Relaxed structures from a DFT study of an adlayer of dmbd on Ru/Si-terminated CsCl-type RuSi(110)

They can include metastable forms and reference structures, such as a clean host or a free molecule. Learned potentials proposed many of the starting structures, and made any amorphous part.

A slab (C24H40Ru56Si56), relaxed in rev-vdW-DF2 with the first 56 atoms held:
176
Lattice="14.3579 0 0 -4.786 11.8446 0 0 0 25" pbc="T T F"
Si 3.59 0 6
Si 10.768 0 6
Ru 1.196 0.846 6
Ru 8.375 0.846 6
Si 5.982 1.692 6
Si 13.161 1.692 6
Ru 3.59 2.538 6
Ru 10.768 2.538 6
Si 1.196 3.384 6
Si 8.375 3.384 6
Ru -1.196 4.23 6
Ru 5.982 4.23 6
Si 3.59 5.076 6
Si 10.768 5.076 6
Ru 1.196 5.922 6
Ru 8.375 5.922 6
Si -1.196 6.768 6
Si 5.982 6.768 6
Ru 3.59 7.614 6
Ru 10.768 7.614 6
Si 1.197 8.46 6
Si 8.375 8.46 6
Ru -1.196 9.306 6
Ru 5.982 9.306 6
Si -3.59 10.152 6
Si 3.59 10.152 6
Ru 1.197 10.999 6
Ru 8.375 10.999 6
Si 0 0 8.072
Si 7.179 0 8.072
Ru 4.786 0.846 8.072
Ru 11.965 0.846 8.072
Si 2.393 1.692 8.072
Si 9.572 1.692 8.072
Ru 0 2.538 8.072
Ru 7.179 2.538 8.072
Si 4.786 3.384 8.072
Si 11.965 3.384 8.072
Ru 2.393 4.23 8.072
Ru 9.572 4.23 8.072
Si 0 5.076 8.072
Si 7.179 5.076 8.072
Ru -2.393 5.922 8.072
Ru 4.786 5.922 8.072
Si 2.393 6.768 8.072
Si 9.572 6.768 8.072
Ru 0 7.614 8.072
Ru 7.179 7.614 8.072
Si -2.393 8.46 8.072
Si 4.786 8.46 8.072
Ru 2.393 9.306 8.072
Ru 9.572 9.306 8.072
Si 0 10.152 8.072
Si 7.179 10.152 8.072
Ru -2.393 10.999 8.072
Ru 4.786 10.999 8.072
Ru 1.205 0.855 10.069
Ru 8.342 0.898 10.117
Ru 3.643 2.482 10.131
Ru 10.802 2.49 10.123
Si 1.203 3.378 10.136
Ru -1.247 4.282 10.144
Ru 1.164 5.96 10.112
Ru 8.33 5.972 10.139
Ru 3.62 7.554 10.115
Ru -1.18 9.265 10.134
Ru 6.016 9.257 10.117
Si 3.588 10.149 10.123
Ru 1.146 11.028 10.109
Ru 8.366 11.007 10.105
Si 3.591 0.001 10.185
Si 10.775 0.009 10.194
Si 13.167 1.692 10.201
Si 8.386 3.374 10.193
Ru 5.989 4.233 10.181
Si 3.587 5.081 10.201
Si 10.76 5.075 10.2
Ru 10.76 7.6 10.153
Si 1.188 8.449 10.195
Si 8.362 8.461 10.238
Si -3.579 10.172 10.166
Si 5.984 1.68 10.26
Si -1.218 6.766 10.276
Si 5.978 6.765 10.258
Ru 0.029 2.564 12.093
Ru 2.379 4.187 12.082
Ru 9.567 4.221 12.112
Ru 2.419 9.315 12.065
Ru -2.383 11.043 12.109
Ru 4.769 10.99 12.067
Si 0.037 0.04 12.186
Si 9.608 1.679 12.235
Si 4.751 3.387 12.171
Si 11.97 3.383 12.228
Si 0.034 5.041 12.173
Si 7.207 5.042 12.2
Si 2.373 6.748 12.193
Si 9.538 6.77 12.199
Si -2.415 8.52 12.176
Si 4.752 8.518 12.17
Ru 9.57 9.384 12.201
Si 0.018 10.135 12.22
Si 7.152 10.155 12.167
Si 2.424 11.777 12.154
Ru 12.033 0.811 12.263
Si 2.398 1.707 12.288
Ru 7.187 2.505 12.336
Ru 4.768 5.946 12.35
Ru -0.005 7.583 12.293
Ru 4.839 0.805 12.357
Ru 11.916 5.958 12.371
Ru 7.137 7.609 12.357
C 11.265 6.688 14.401
C 9.313 9.791 14.412
C 12.438 0.425 14.51
C 5.714 0.684 14.54
C 4.467 1.361 14.491
C 7.015 1.436 14.547
C 7.028 2.847 14.533
C 4.875 5.474 14.508
C 4.833 6.888 14.528
H -2.965 7.762 14.549
H 8.239 9.672 14.508
H 4.404 2.44 14.642
C -1.993 5.814 14.633
H 7.468 5.984 14.65
C 7.371 7.067 14.56
C -0.315 7.722 14.603
C 6.1 7.675 14.641
H -0.06 2.409 14.677
H 10.288 6.326 14.735
H -1.106 8.47 14.685
H 3.404 8.554 14.73
H -2.441 10.799 14.681
H 7.049 11.384 14.716
H 3.654 11.603 14.704
H 6.1 3.353 14.773
H 0.533 4.524 14.78
H 3.979 4.938 14.835
H 5.811 5.004 14.794
C -0.641 6.364 14.794
H 2.713 6.931 14.833
H 9.823 8.917 14.834
H 5.347 9.733 14.789
H 1.688 10.479 14.776
H 3.604 0.826 14.888
H 11.914 1.318 14.877
H 7.928 3.344 14.905
C 13.82 0.352 15.014
H 9.115 1.365 15.048
H 12.716 3.679 14.997
H 8.21 7.614 14.989
H 0.651 8.054 14.99
C 9.796 11.041 14.992
C 8.215 0.74 15.149
H 11.018 4.187 15.06
C 3.589 7.533 15.097
H -0.045 10.691 15.123
C 0.943 11.166 15.206
C 12.047 4.491 15.303
C 0.381 5.438 15.381
C 5.951 9.001 15.353
C 0.017 1.662 15.496
H 1.35 5.929 15.506
C -3.155 10.958 15.522
H 6.922 9.445 15.589
H 1.075 1.634 15.783
H -2.826 11.838 16.085
H 8.024 0.588 16.227
H 3.664 7.565 16.199
H -3.051 10.079 16.182
H -0.568 2.053 16.346
H 5.441 8.83 16.316
H 1.172 11.287 16.281
H 12.123 4.596 16.401
H 0.033 5.109 16.375

A slab (C24H40Ru56Si56), relaxed in rev-vdW-DF2 with the first 56 atoms held:
176
Lattice="14.3579 0 0 -4.786 11.8446 0 0 0 25" pbc="T T F"
Si 3.59 0 6
Si 10.768 0 6
Ru 1.196 0.846 6
Ru 8.375 0.846 6
Si 5.982 1.692 6
Si 13.161 1.692 6
Ru 3.59 2.538 6
Ru 10.768 2.538 6
Si 1.196 3.384 6
Si 8.375 3.384 6
Ru -1.196 4.23 6
Ru 5.982 4.23 6
Si 3.59 5.076 6
Si 10.768 5.076 6
Ru 1.196 5.922 6
Ru 8.375 5.922 6
Si -1.196 6.768 6
Si 5.982 6.768 6
Ru 3.59 7.614 6
Ru 10.768 7.614 6
Si 1.197 8.46 6
Si 8.375 8.46 6
Ru -1.196 9.306 6
Ru 5.982 9.306 6
Si -3.59 10.152 6
Si 3.59 10.152 6
Ru 1.197 10.999 6
Ru 8.375 10.999 6
Si 0 0 8.072
Si 7.179 0 8.072
Ru 4.786 0.846 8.072
Ru 11.965 0.846 8.072
Si 2.393 1.692 8.072
Si 9.572 1.692 8.072
Ru 0 2.538 8.072
Ru 7.179 2.538 8.072
Si 4.786 3.384 8.072
Si 11.965 3.384 8.072
Ru 2.393 4.23 8.072
Ru 9.572 4.23 8.072
Si 0 5.076 8.072
Si 7.179 5.076 8.072
Ru -2.393 5.922 8.072
Ru 4.786 5.922 8.072
Si 2.393 6.768 8.072
Si 9.572 6.768 8.072
Ru 0 7.614 8.072
Ru 7.179 7.614 8.072
Si -2.393 8.46 8.072
Si 4.786 8.46 8.072
Ru 2.393 9.306 8.072
Ru 9.572 9.306 8.072
Si 0 10.152 8.072
Si 7.179 10.152 8.072
Ru -2.393 10.999 8.072
Ru 4.786 10.999 8.072
Ru 1.169 0.901 10.129
Ru 8.348 0.901 10.129
Ru 1.183 5.871 10.081
Ru 8.362 5.871 10.081
Ru 3.628 7.592 10.061
Ru 10.806 7.592 10.061
Ru -1.168 9.315 10.071
Ru 6.011 9.315 10.071
Si -3.582 10.138 10.142
Si 3.597 10.137 10.142
Ru 1.171 11.055 10.119
Ru 8.35 11.055 10.119
Ru 3.571 2.536 10.156
Ru 10.75 2.536 10.156
Ru -1.207 4.207 10.155
Ru 5.972 4.207 10.155
Si 3.562 5.107 10.248
Si 10.741 5.107 10.248
Si -1.175 6.783 10.187
Si 6.003 6.783 10.187
Si 1.225 8.429 10.168
Si 8.404 8.429 10.168
Si -1.205 11.843 10.201
Si 5.974 11.843 10.201
Si 5.968 1.695 10.256
Si 13.147 1.695 10.256
Si 1.174 3.382 10.254
Si 8.353 3.382 10.254
Ru 0.049 7.643 12.106
Ru 7.228 7.643 12.106
Ru 2.408 9.284 12.083
Ru 9.587 9.284 12.083
Ru -2.417 10.957 12.092
Ru 4.762 10.957 12.092
Si 2.374 1.697 12.214
Si 9.553 1.697 12.214
Si 4.758 3.411 12.158
Si 11.937 3.411 12.158
Si 0.023 5.119 12.208
Si 7.202 5.119 12.208
Ru -2.36 5.976 12.218
Ru 4.819 5.975 12.218
Si -2.4 8.464 12.205
Si 4.779 8.464 12.205
Si 0.004 10.133 12.202
Si 7.183 10.133 12.202
Si -4.756 11.77 12.166
Si 2.423 11.77 12.166
Ru 4.751 0.821 12.324
Ru 11.931 0.821 12.324
Ru 2.392 4.298 12.274
Ru 9.572 4.297 12.274
Ru -0.059 2.471 12.36
Ru 7.12 2.471 12.36
Si 2.434 6.836 12.619
Si 9.613 6.836 12.618
C -2.395 6.323 14.437
C 4.784 6.322 14.437
C 5.56 0.681 14.514
C 12.739 0.681 14.514
C 4.221 1.151 14.461
C 11.4 1.151 14.461
C -0.687 3.026 14.45
C 6.493 3.026 14.451
H 5.473 3.406 14.536
H 12.65 3.406 14.535
C 9.695 4.55 14.488
C 2.515 4.55 14.488
C -0.463 1.635 14.557
C 6.716 1.634 14.557
H 3.979 2.19 14.688
H 11.158 2.189 14.688
H -1.592 7.023 14.693
H 5.587 7.022 14.693
H 3.455 0.445 14.786
H 10.634 0.443 14.786
H 3.487 4.133 14.774
H 10.668 4.133 14.774
H -2.13 5.323 14.803
H 5.048 5.322 14.803
H 1.851 10.622 14.755
H 9.032 10.623 14.754
H 1.162 0.209 14.904
H 8.34 0.208 14.903
H 0.039 3.697 14.904
H 7.219 3.696 14.905
H 1.732 3.916 14.907
H 8.912 3.915 14.907
C 2.377 5.95 14.94
C 9.556 5.949 14.94
C 3.483 6.795 14.936
C 10.662 6.795 14.936
H -3.074 8.861 15
H 4.106 8.86 14.999
H 0.1 10.538 15.027
H 7.28 10.537 15.028
H 0.235 5.805 15.071
H 7.414 5.802 15.072
H 1.572 1.911 15.227
H 8.752 1.909 15.227
C 0.989 11.172 15.158
C 8.169 11.172 15.158
C 0.773 1.163 15.292
C 7.952 1.161 15.291
H 0.846 7.411 15.486
H 8.024 7.41 15.483
C 1.064 6.337 15.56
C 8.243 6.336 15.559
C 3.462 8.162 15.559
C 10.64 8.161 15.56
H 2.459 8.601 15.618
H 9.637 8.6 15.619
H 1.151 11.311 16.242
H 8.332 11.312 16.242
H 0.53 1.016 16.36
H 7.709 1.014 16.36
H 1.049 6.055 16.629
H 8.229 6.057 16.629
H 3.868 8.095 16.585
H 11.047 8.095 16.586

A slab (C24H40Ru56Si56), relaxed in rev-vdW-DF2 with the first 56 atoms held:
176
Lattice="14.3579 0 0 -4.786 11.8446 0 0 0 25" pbc="T T F"
Si 3.59 0 6
Si 10.768 0 6
Ru 1.196 0.846 6
Ru 8.375 0.846 6
Si 5.982 1.692 6
Si 13.161 1.692 6
Ru 3.59 2.538 6
Ru 10.768 2.538 6
Si 1.196 3.384 6
Si 8.375 3.384 6
Ru -1.196 4.23 6
Ru 5.982 4.23 6
Si 3.59 5.076 6
Si 10.768 5.076 6
Ru 1.196 5.922 6
Ru 8.375 5.922 6
Si -1.196 6.768 6
Si 5.982 6.768 6
Ru 3.59 7.614 6
Ru 10.768 7.614 6
Si 1.197 8.46 6
Si 8.375 8.46 6
Ru -1.196 9.306 6
Ru 5.982 9.306 6
Si -3.59 10.152 6
Si 3.59 10.152 6
Ru 1.197 10.999 6
Ru 8.375 10.999 6
Si 0 0 8.072
Si 7.179 0 8.072
Ru 4.786 0.846 8.072
Ru 11.965 0.846 8.072
Si 2.393 1.692 8.072
Si 9.572 1.692 8.072
Ru 0 2.538 8.072
Ru 7.179 2.538 8.072
Si 4.786 3.384 8.072
Si 11.965 3.384 8.072
Ru 2.393 4.23 8.072
Ru 9.572 4.23 8.072
Si 0 5.076 8.072
Si 7.179 5.076 8.072
Ru -2.393 5.922 8.072
Ru 4.786 5.922 8.072
Si 2.393 6.768 8.072
Si 9.572 6.768 8.072
Ru 0 7.614 8.072
Ru 7.179 7.614 8.072
Si -2.393 8.46 8.072
Si 4.786 8.46 8.072
Ru 2.393 9.306 8.072
Ru 9.572 9.306 8.072
Si 0 10.152 8.072
Si 7.179 10.152 8.072
Ru -2.393 10.999 8.072
Ru 4.786 10.999 8.072
Ru 1.216 0.862 10.068
Ru 8.351 0.877 10.135
Ru 3.648 2.487 10.122
Ru 10.791 2.482 10.121
Si 1.194 3.381 10.134
Ru 5.998 4.233 10.143
Ru -1.262 4.276 10.14
Ru 1.136 5.963 10.114
Ru 8.345 5.968 10.113
Ru 3.58 7.567 10.063
Ru 10.76 7.621 10.141
Ru 6.035 9.291 10.074
Ru 1.162 11.026 10.126
Ru 8.381 11.028 10.101
Si 3.603 0.003 10.187
Si 13.159 1.693 10.198
Si 8.382 3.371 10.188
Si 3.582 5.081 10.175
Si 10.741 5.074 10.192
Si 1.201 8.447 10.215
Si 8.37 8.466 10.221
Ru -1.163 9.265 10.152
Si 3.617 10.103 10.165
Si -3.577 10.179 10.171
Si 5.979 11.833 10.223
Si 5.992 1.694 10.269
Si -1.225 6.768 10.276
Si 5.962 6.806 10.271
Ru 0.021 2.565 12.089
Ru 2.373 4.194 12.058
Ru 9.56 4.207 12.11
Ru 2.438 9.293 12.11
Ru 4.766 10.927 12.123
Ru -2.373 11.047 12.113
Si 0.031 0.04 12.178
Si 9.586 1.638 12.239
Si 4.761 3.426 12.158
Si 11.969 3.387 12.226
Si 0.033 5.038 12.169
Si 7.184 5.062 12.202
Ru 4.741 5.944 12.227
Si 2.397 6.78 12.189
Si 9.522 6.759 12.2
Si -2.425 8.52 12.164
Ru 9.561 9.401 12.194
Si 0.049 10.146 12.227
Si 7.112 10.117 12.173
Si 2.425 11.785 12.162
Ru 12.036 0.824 12.261
Si 2.393 1.713 12.259
Ru 7.182 2.528 12.337
Ru 11.885 5.969 12.345
Ru 7.167 7.601 12.28
Ru 4.841 0.834 12.361
Ru -0.028 7.546 12.355
Si 4.757 8.443 12.772
C 4.473 6.15 14.432
C 11.294 6.658 14.406
C 9.262 9.845 14.399
C 12.505 0.52 14.508
C 5.699 0.882 14.546
C 4.41 1.47 14.472
C 6.95 1.719 14.534
C 6.884 3.135 14.474
C -1.874 5.893 14.543
H -3.041 7.741 14.537
H 8.181 9.793 14.492
H 4.275 2.549 14.582
H 5.936 3.647 14.644
C -0.545 6.568 14.626
C 7.045 7.453 14.564
C -0.393 7.97 14.553
H -2.421 10.846 14.632
H 0.182 2.417 14.685
H 3.511 5.698 14.702
H 7.025 6.368 14.713
H -1.263 8.62 14.666
H 7.091 11.497 14.71
H 8.462 0.138 14.798
H 0.689 4.761 14.837
H 5.281 5.51 14.812
H 10.372 6.202 14.78
H 9.715 8.936 14.814
H 1.792 10.729 14.83
H 3.582 0.893 14.884
H 12.01 1.432 14.867
H 7.751 3.684 14.851
H -1.309 3.804 14.886
C 4.593 7.539 14.944
H 7.979 7.866 14.947
C 13.88 0.402 15.015
H 2.502 8.024 14.95
H 0.524 8.393 14.966
C 9.813 11.062 14.981
H 9.035 1.791 15.099
H 11.325 4.164 15.103
C 5.858 8.118 15.088
C 8.171 1.119 15.203
C 12.342 4.558 15.248
H 1.516 6.287 15.202
H 0.05 10.851 15.172
C 1.009 11.382 15.243
C 0.559 5.764 15.27
H 5.523 10.257 15.254
C 0.129 1.682 15.517
C -3.133 10.925 15.488
C 3.381 8.148 15.599
H 3.489 9.224 15.784
C 5.984 9.425 15.823
H 1.151 1.581 15.899
H 7.031 9.682 16.022
H -3.024 9.991 16.064
H -2.798 11.75 16.126
H 7.966 0.992 16.282
H -0.497 2.132 16.306
H -1.85 4.684 16.334
H 0.315 5.633 16.34
H 1.232 11.541 16.314
H 3.166 7.646 16.561
H 5.465 9.377 16.793

A slab (C24H40Ru56Si56), relaxed in rev-vdW-DF2 with the first 56 atoms held:
176
Lattice="14.3579 0 0 -4.786 11.8446 0 0 0 25" pbc="T T F"
Si 3.59 0 6
Si 10.768 0 6
Ru 1.196 0.846 6
Ru 8.375 0.846 6
Si 5.982 1.692 6
Si 13.161 1.692 6
Ru 3.59 2.538 6
Ru 10.768 2.538 6
Si 1.196 3.384 6
Si 8.375 3.384 6
Ru -1.196 4.23 6
Ru 5.982 4.23 6
Si 3.59 5.076 6
Si 10.768 5.076 6
Ru 1.196 5.922 6
Ru 8.375 5.922 6
Si -1.196 6.768 6
Si 5.982 6.768 6
Ru 3.59 7.614 6
Ru 10.768 7.614 6
Si 1.197 8.46 6
Si 8.375 8.46 6
Ru -1.196 9.306 6
Ru 5.982 9.306 6
Si -3.59 10.152 6
Si 3.59 10.152 6
Ru 1.197 10.999 6
Ru 8.375 10.999 6
Si 0 0 8.072
Si 7.179 0 8.072
Ru 4.786 0.846 8.072
Ru 11.965 0.846 8.072
Si 2.393 1.692 8.072
Si 9.572 1.692 8.072
Ru 0 2.538 8.072
Ru 7.179 2.538 8.072
Si 4.786 3.384 8.072
Si 11.965 3.384 8.072
Ru 2.393 4.23 8.072
Ru 9.572 4.23 8.072
Si 0 5.076 8.072
Si 7.179 5.076 8.072
Ru -2.393 5.922 8.072
Ru 4.786 5.922 8.072
Si 2.393 6.768 8.072
Si 9.572 6.768 8.072
Ru 0 7.614 8.072
Ru 7.179 7.614 8.072
Si -2.393 8.46 8.072
Si 4.786 8.46 8.072
Ru 2.393 9.306 8.072
Ru 9.572 9.306 8.072
Si 0 10.152 8.072
Si 7.179 10.152 8.072
Ru -2.393 10.999 8.072
Ru 4.786 10.999 8.072
Ru 1.163 0.891 10.139
Ru 8.361 0.904 10.115
Ru 3.609 2.488 10.137
Ru 10.814 2.49 10.139
Si 1.204 3.388 10.149
Ru 1.185 5.942 10.082
Ru 8.314 5.974 10.135
Ru 3.631 7.555 10.115
Ru 10.76 7.597 10.112
Si 1.19 8.464 10.139
Ru -1.192 9.302 10.073
Ru 6.031 9.26 10.119
Si 3.602 10.156 10.125
Ru 1.153 11.057 10.116
Si 10.774 0.003 10.176
Si 8.377 3.375 10.19
Ru -1.181 4.227 10.159
Ru 5.976 4.218 10.181
Si 3.57 5.075 10.187
Si 10.76 5.073 10.178
Si -1.193 6.78 10.198
Si -3.582 10.146 10.174
Ru 8.374 10.998 10.183
Si -1.198 11.839 10.185
Si 5.981 1.692 10.255
Si 13.167 1.691 10.277
Si 5.976 6.767 10.251
Si 8.367 8.456 10.264
Ru 2.393 9.308 12.046
Ru 2.338 4.233 12.093
Ru 9.543 4.256 12.091
Ru 0.022 7.659 12.115
Si 4.737 8.529 12.147
Ru -2.367 10.972 12.103
Ru 4.796 10.992 12.066
Si 2.428 11.773 12.133
Si 2.388 1.674 12.233
Si 9.598 1.707 12.236
Si 4.748 3.395 12.173
Si 11.926 3.43 12.178
Si 7.19 5.05 12.191
Si -0.008 5.119 12.197
Ru 11.948 5.95 12.23
Si 2.369 6.773 12.207
Si 9.557 6.752 12.188
Si -2.357 8.462 12.201
Ru 9.647 9.26 12.25
Si 7.178 10.141 12.221
Si 0.022 10.16 12.236
Si -4.741 11.799 12.207
Ru 7.202 2.464 12.346
Ru 4.733 5.893 12.335
Ru 4.782 0.862 12.353
Ru 11.962 0.902 12.392
Ru 0.044 2.501 12.364
Ru 7.072 7.603 12.379
C 12.113 0.254 14.542
C 5.708 0.68 14.521
C 4.447 1.332 14.51
C 6.998 1.445 14.52
C 12.494 1.615 14.544
C -0.405 1.98 14.509
C 7.01 2.857 14.528
C -0.023 3.344 14.452
C 4.731 5.46 14.506
C 11.686 6.287 14.478
C 4.731 6.877 14.511
C 7.265 6.937 14.534
C 10.098 8.788 14.484
H -0.76 4.137 14.58
H 7.31 5.851 14.634
C 6.03 7.618 14.576
H 9.592 7.834 14.58
H 4.368 2.404 14.702
H 10.624 6.112 14.687
H 3.309 8.557 14.683
H 8.075 11.315 14.666
H 3.625 11.603 14.683
H 0.529 0.016 14.819
H 6.078 3.363 14.756
H 0.976 3.61 14.809
H 11.539 3.595 14.759
H 3.81 4.962 14.825
H 5.64 4.959 14.82
H 5.305 9.675 14.796
H 1.78 10.514 14.754
H -2.156 10.718 14.792
H 3.606 0.761 14.91
H 7.905 3.356 14.91
H -2.092 5.444 14.868
H 9.492 9.59 14.929
H 6.338 11.842 14.926
H 9.08 1.363 15.016
H 2.619 6.95 14.975
H 8.09 7.441 15.031
C -2.156 7.558 14.991
C -2.909 8.719 15.029
H 0.037 10.629 15.025
C 8.188 0.74 15.129
H -0.212 6.628 15.137
C 3.522 7.564 15.107
C 0.523 1.032 15.235
H 1.556 1.406 15.203
C 11.601 2.614 15.249
H -0.137 8.395 15.209
H 7.011 9.413 15.241
C 0.986 11.155 15.162
H 10.578 2.236 15.336
C 6.009 8.966 15.259
C -0.734 7.522 15.511
C -2.369 9.989 15.608
H 8.003 0.593 16.208
H 3.693 7.684 16.193
H -1.454 9.846 16.192
H 1.16 11.27 16.249
H 0.207 0.96 16.293
H 11.997 2.773 16.269
H 5.712 8.836 16.316
H -3.117 10.464 16.262
H -0.722 7.472 16.615

A slab (C30H50Ru56Si56), relaxed in rev-vdW-DF2 with the first 56 atoms held:
192
Lattice="14.3579 0 0 -4.786 11.8446 0 0 0 25" pbc="T T F"
Si 3.59 0 6
Si 10.768 0 6
Ru 1.196 0.846 6
Ru 8.375 0.846 6
Si 5.982 1.692 6
Si 13.161 1.692 6
Ru 3.59 2.538 6
Ru 10.768 2.538 6
Si 1.196 3.384 6
Si 8.375 3.384 6
Ru -1.196 4.23 6
Ru 5.982 4.23 6
Si 3.59 5.076 6
Si 10.768 5.076 6
Ru 1.196 5.922 6
Ru 8.375 5.922 6
Si -1.196 6.768 6
Si 5.982 6.768 6
Ru 3.59 7.614 6
Ru 10.768 7.614 6
Si 1.197 8.46 6
Si 8.375 8.46 6
Ru -1.196 9.306 6
Ru 5.982 9.306 6
Si -3.59 10.152 6
Si 3.59 10.152 6
Ru 1.197 10.999 6
Ru 8.375 10.999 6
Si 0 0 8.072
Si 7.179 0 8.072
Ru 4.786 0.846 8.072
Ru 11.965 0.846 8.072
Si 2.393 1.692 8.072
Si 9.572 1.692 8.072
Ru 0 2.538 8.072
Ru 7.179 2.538 8.072
Si 4.786 3.384 8.072
Si 11.965 3.384 8.072
Ru 2.393 4.23 8.072
Ru 9.572 4.23 8.072
Si 0 5.076 8.072
Si 7.179 5.076 8.072
Ru -2.393 5.922 8.072
Ru 4.786 5.922 8.072
Si 2.393 6.768 8.072
Si 9.572 6.768 8.072
Ru 0 7.614 8.072
Ru 7.179 7.614 8.072
Si -2.393 8.46 8.072
Si 4.786 8.46 8.072
Ru 2.393 9.306 8.072
Ru 9.572 9.306 8.072
Si 0 10.152 8.072
Si 7.179 10.152 8.072
Ru -2.393 10.999 8.072
Ru 4.786 10.999 8.072
Ru 8.35 0.822 10.046
Ru 1.205 0.856 10.062
Ru 3.613 2.538 10.066
Ru 10.814 2.549 10.082
Si 1.201 3.381 10.147
Ru -1.23 4.292 10.135
Ru 5.961 4.287 10.097
Ru 8.381 5.917 10.137
Ru 1.163 5.969 10.117
Ru 3.582 7.583 10.071
Ru 10.753 7.608 10.139
Ru -1.174 9.244 10.142
Ru 6.03 9.291 10.078
Ru 1.169 10.982 10.086
Ru 8.379 11.012 10.097
Si 3.601 0.013 10.165
Si 10.736 0.033 10.244
Si 5.979 1.686 10.17
Si 13.159 1.695 10.192
Si 8.403 3.323 10.237
Si 3.59 5.072 10.18
Si 8.372 8.449 10.229
Si 1.205 8.463 10.216
Si 3.612 10.137 10.175
Si -3.588 10.166 10.185
Si 10.748 5.054 10.276
Si -1.214 6.77 10.261
Si 5.954 6.803 10.269
Ru 4.777 0.84 12.129
Ru 7.111 2.516 12.104
Ru 0.02 2.558 12.092
Ru 2.395 4.195 12.08
Si 0.038 5.038 12.143
Si 7.127 5.055 12.145
Ru 2.438 9.334 12.116
Ru -2.36 11.034 12.094
Ru 4.76 10.981 12.138
Si 0.041 0.025 12.185
Ru 12.053 0.813 12.24
Si 11.883 3.321 12.232
Ru 4.717 5.95 12.238
Si 9.524 6.713 12.219
Si 2.402 6.808 12.186
Si -2.429 8.515 12.158
Ru 9.554 9.376 12.207
Si 7.104 10.121 12.165
Si 0.058 10.176 12.235
Si 7.205 0.032 12.279
Si 2.409 1.706 12.277
Si 4.786 3.378 12.276
Ru 9.506 4.098 12.281
Ru 11.923 5.977 12.334
Ru 7.162 7.591 12.27
Ru 0.004 7.554 12.352
Si 4.782 8.481 12.711
Si 9.614 1.595 12.969
H 7.854 3.528 14.377
C 4.429 6.24 14.441
C 11.466 6.564 14.44
C 9.283 9.799 14.411
C 12.61 0.531 14.508
C 8.753 4.169 14.483
C -1.642 5.901 14.505
C 7.036 7.453 14.54
C -0.347 8.097 14.509
H 8.2 9.776 14.492
H 8.406 5.196 14.637
C -0.365 6.683 14.555
H -2.954 7.64 14.609
H -1.269 8.669 14.63
H 0.485 2.296 14.672
H -0.803 3.901 14.666
H 3.465 5.81 14.727
H 6.951 6.373 14.689
H -2.343 10.895 14.715
H 7.164 11.528 14.694
H 1.031 4.997 14.799
H 5.228 5.574 14.797
H 10.594 6.012 14.78
H 9.713 8.871 14.811
H 8.177 1.423 14.904
C 9.287 1.391 14.893
H 12.156 1.462 14.859
C 4.595 7.629 14.936
H 7.989 7.814 14.932
H 2.544 8.28 14.893
H 0.529 8.603 14.917
C 13.975 0.36 15.019
H 3.616 1.048 15.002
H 11.81 3.999 14.984
C 9.868 10.992 14.999
C -1.589 4.521 15.111
C 5.881 8.162 15.073
H 9.583 0.366 15.167
C 0.79 5.981 15.231
H 1.688 6.597 15.19
H 5.647 10.308 15.257
H 0.244 11.079 15.368
C 0.276 1.612 15.524
C -3.091 10.822 15.535
C 4.232 1.673 15.649
C 9.54 3.72 15.646
C 3.414 8.322 15.565
H 1.957 11.488 15.62
C 9.835 2.399 15.832
H 3.906 2.705 15.796
H 3.599 9.387 15.754
C 6.062 9.453 15.823
H 1.237 1.443 16.022
H 5.874 3.83 15.98
H 7.116 9.658 16.038
H -2.975 9.819 15.977
C 0.943 11.584 16.049
C 5.342 1.184 16.232
H -0.388 2.157 16.214
H -1.377 4.593 16.194
H 0.538 5.824 16.296
H -2.809 11.559 16.295
H 9.402 5.701 16.534
H 3.135 7.839 16.52
C 6.358 3.351 16.833
C 9.825 4.711 16.756
H 5.526 9.422 16.785
H 10.943 0.893 16.925
C 10.59 1.927 17.046
H 10.898 4.842 16.969
H 0.948 11.04 17.009
C 6.214 2.037 17.075
H 11.466 2.559 17.269
H 6.978 3.983 17.471
H 9.366 4.366 17.698
H 7.677 0.629 17.823
H 9.951 1.953 17.949
C 6.954 1.37 18.204
H 7.507 2.107 18.801
H 6.265 0.827 18.872
